Relaxed structures: P63/mmc Ru(0001) on Pm-3m BaMoO3(111)

13 cells of Ru(0001) on 3 of BaMoO3(111), with [2-750] along [1-21]; the film is strained by +1.4% and +1.4% in the plane and −0.5% along its normal. The learned potential PET-MAD placed the film on the substrate, for up to three pairs of terminations. DFT then relaxed up to 6 Å on each side of the interface, with the rest of the substrate held and the rest of the film rigid, and the same atoms of each slab alone.

The interface (Ba15Mo15O45Ru78), relaxed in r2SCAN+rVV10:
153
Lattice="0 9.8713 0 -8.5488 -4.9356 0 0 0 36" pbc="T T F"
Ba -5.7 -3.288 6.529
Ba -2.851 1.648 6.529
Ba -0.001 6.583 6.529
O -7.062 -0.785 6.68
O -4.34 -0.785 6.683
O -1.363 -0.785 6.68
O -5.699 1.573 6.676
O 0.001 1.573 6.676
O -7.19 4.151 6.683
O -4.213 4.15 6.68
O -1.49 4.151 6.683
O -2.849 6.508 6.676
Mo -5.702 0.003 7.553
Mo -0.003 0.003 7.553
Mo -2.853 4.939 7.553
Ba -2.851 -1.644 8.79
Ba -5.701 3.291 8.79
Ba -0.002 3.291 8.79
O -7.11 -4.103 8.89
O -5.702 -1.663 8.891
O -7.138 0.833 8.889
O -4.26 0.833 8.89
O -1.439 0.833 8.889
O -2.852 3.273 8.891
O -4.288 5.769 8.889
O -1.411 5.768 8.89
O -0.003 8.208 8.891
Mo -5.7 -3.289 10.054
Mo -2.85 1.647 10.054
Mo -0.001 6.582 10.054
O -7.124 -2.468 11.185
O -4.274 -2.468 11.185
Ba -5.699 0 11.185
O -2.85 0 11.185
Ba 0 0 11.185
O -7.124 2.468 11.185
O -4.274 2.468 11.185
O -1.425 2.468 11.185
O -5.699 4.936 11.185
Ba -2.85 4.936 11.185
O 0 4.936 11.185
O -1.425 7.404 11.185
Mo -8.546 -1.648 12.307
Mo -5.697 3.288 12.32
Mo -2.846 8.225 12.325
O -8.546 -3.302 13.478
Ba -5.697 -3.287 13.537
O -7.109 -0.824 13.483
O -4.271 -0.833 13.499
O -5.698 1.639 13.49
Ba -2.84 1.636 13.533
O -7.115 4.117 13.483
O -4.262 4.099 13.483
O -1.424 4.114 13.473
O -2.835 6.574 13.496
Ba 0.001 6.571 13.535
O -1.42 9.049 13.501
Mo -5.66 0.033 14.723
Mo -8.534 4.883 14.72
Mo -2.895 4.934 14.715
O -4.277 0.81 15.706
O -8.527 3.302 15.698
O -2.841 3.282 15.745
Ba -0.008 3.283 15.721
O -4.253 5.731 15.682
O -5.708 -1.584 15.815
O -7.108 0.822 15.752
O -1.359 0.788 15.805
O -7.123 5.75 15.754
O -1.466 5.706 15.806
Ba -5.691 3.287 15.941
Ba -2.848 8.208 15.925
Mo -6.035 -3.071 17.122
Mo -2.533 1.778 17.108
Mo -0.029 6.197 17.104
Ru -7.554 -2.792 18.932
Ru -8.112 -0.162 18.927
Ru -1.561 2.946 18.947
Ru -5.519 -0.885 18.984
Ru -0.897 0.225 18.977
Ru -3.71 0.956 19.002
Ru -6.194 1.779 19.049
Ru -4.188 3.638 19.039
Ru -6.824 4.44 19.037
Ru -2.25 5.555 18.983
Ru -4.729 6.206 18.999
Ru -0.244 7.615 19
Ru -2.89 -1.645 19.087
Ru -5.971 -2.41 21.049
Ru -7.945 -4.303 21.082
Ru -4.022 -0.553 21.1
Ru -6.609 0.238 21.094
Ru -2.012 1.389 21.051
Ru -4.645 2.153 21.105
Ru -7.277 2.907 21.097
Ru -0.044 3.287 21.137
Ru -2.668 4.061 21.092
Ru -5.311 4.799 21.099
Ru -0.697 5.937 21.054
Ru -3.277 6.694 21.101
Ru -1.374 8.653 21.109
Ru -7.489 -2.789 23.176
Ru -2.893 -1.637 23.226
Ru -5.527 -0.883 23.191
Ru -8.145 -0.116 23.176
Ru -0.913 0.275 23.19
Ru -3.55 1.01 23.171
Ru -6.184 1.774 23.197
Ru -1.583 2.921 23.178
Ru -4.195 3.678 23.197
Ru -6.845 4.442 23.201
Ru -2.22 5.569 23.192
Ru -4.856 6.339 23.168
Ru -0.265 7.475 23.172
Ru -7.936 -4.308 25.311
Ru -5.963 -2.409 25.311
Ru -3.99 -0.511 25.311
Ru -6.621 0.248 25.311
Ru -2.018 1.387 25.311
Ru -4.648 2.146 25.311
Ru -7.278 2.906 25.311
Ru -0.045 3.285 25.311
Ru -2.675 4.045 25.311
Ru -5.306 4.804 25.311
Ru -0.702 5.943 25.311
Ru -3.333 6.702 25.311
Ru -1.36 8.601 25.311
Ru -7.496 -2.789 27.449
Ru -2.893 -1.651 27.449
Ru -5.523 -0.891 27.449
Ru -8.153 -0.132 27.449
Ru -0.92 0.248 27.449
Ru -3.55 1.007 27.449
Ru -6.181 1.766 27.449
Ru -1.577 2.905 27.449
Ru -4.208 3.665 27.449
Ru -6.838 4.424 27.449
Ru -2.235 5.563 27.449
Ru -4.865 6.322 27.449
Ru -0.262 7.461 27.449
Ru -7.935 -4.309 29.486
Ru -5.962 -2.411 29.486
Ru -3.99 -0.513 29.486
Ru -6.62 0.247 29.486
Ru -2.017 1.386 29.486
Ru -4.647 2.145 29.486
Ru -7.277 2.904 29.486
Ru -0.044 3.284 29.486
Ru -2.674 4.043 29.486
Ru -5.305 4.803 29.486
Ru -0.702 5.942 29.486
Ru -3.332 6.701 29.486
Ru -1.359 8.599 29.486

The strained slab of P63/mmc Ru(0001) alone (Ru78), relaxed in r2SCAN+rVV10:
78
Lattice="0 9.8713 0 -8.5488 -4.9356 0 0 0 24" pbc="T T F"
Ru -7.489 -2.791 6.797
Ru -2.886 -1.653 6.797
Ru -5.516 -0.893 6.797
Ru -8.147 -0.134 6.797
Ru -0.913 0.246 6.797
Ru -3.543 1.005 6.797
Ru -6.174 1.764 6.797
Ru -1.571 2.904 6.797
Ru -4.201 3.663 6.797
Ru -6.832 4.422 6.797
Ru -2.228 5.561 6.797
Ru -4.859 6.32 6.797
Ru -0.256 7.46 6.797
Ru -7.93 -4.313 8.816
Ru -5.957 -2.415 8.816
Ru -3.985 -0.516 8.816
Ru -6.615 0.243 8.816
Ru -2.012 1.382 8.816
Ru -4.642 2.141 8.816
Ru -7.273 2.901 8.816
Ru -0.039 3.28 8.816
Ru -2.669 4.04 8.816
Ru -5.3 4.799 8.816
Ru -0.697 5.938 8.816
Ru -3.327 6.697 8.816
Ru -1.354 8.596 8.816
Ru -7.484 -2.782 10.926
Ru -2.881 -1.643 10.926
Ru -5.511 -0.883 10.926
Ru -8.142 -0.124 10.926
Ru -0.908 0.256 10.926
Ru -3.538 1.015 10.926
Ru -6.169 1.774 10.926
Ru -1.566 2.913 10.926
Ru -4.196 3.673 10.926
Ru -6.826 4.432 10.926
Ru -2.223 5.571 10.926
Ru -4.854 6.33 10.926
Ru -0.25 7.469 10.926
Ru -7.928 -4.315 13.049
Ru -5.955 -2.417 13.049
Ru -3.983 -0.518 13.049
Ru -6.613 0.241 13.049
Ru -2.01 1.38 13.049
Ru -4.64 2.139 13.049
Ru -7.271 2.899 13.049
Ru -0.037 3.278 13.049
Ru -2.667 4.038 13.049
Ru -5.298 4.797 13.049
Ru -0.695 5.936 13.049
Ru -3.325 6.695 13.049
Ru -1.352 8.594 13.049
Ru -7.488 -2.796 15.187
Ru -2.885 -1.657 15.187
Ru -5.516 -0.898 15.187
Ru -8.146 -0.139 15.187
Ru -0.912 0.241 15.187
Ru -3.543 1 15.187
Ru -6.173 1.759 15.187
Ru -1.57 2.898 15.187
Ru -4.2 3.658 15.187
Ru -6.831 4.417 15.187
Ru -2.228 5.556 15.187
Ru -4.858 6.315 15.187
Ru -0.255 7.454 15.187
Ru -7.928 -4.316 17.224
Ru -5.955 -2.418 17.224
Ru -3.982 -0.52 17.224
Ru -6.612 0.24 17.224
Ru -2.009 1.379 17.224
Ru -4.639 2.138 17.224
Ru -7.27 2.897 17.224
Ru -0.036 3.277 17.224
Ru -2.667 4.036 17.224
Ru -5.297 4.796 17.224
Ru -0.694 5.935 17.224
Ru -3.324 6.694 17.224
Ru -1.351 8.592 17.224
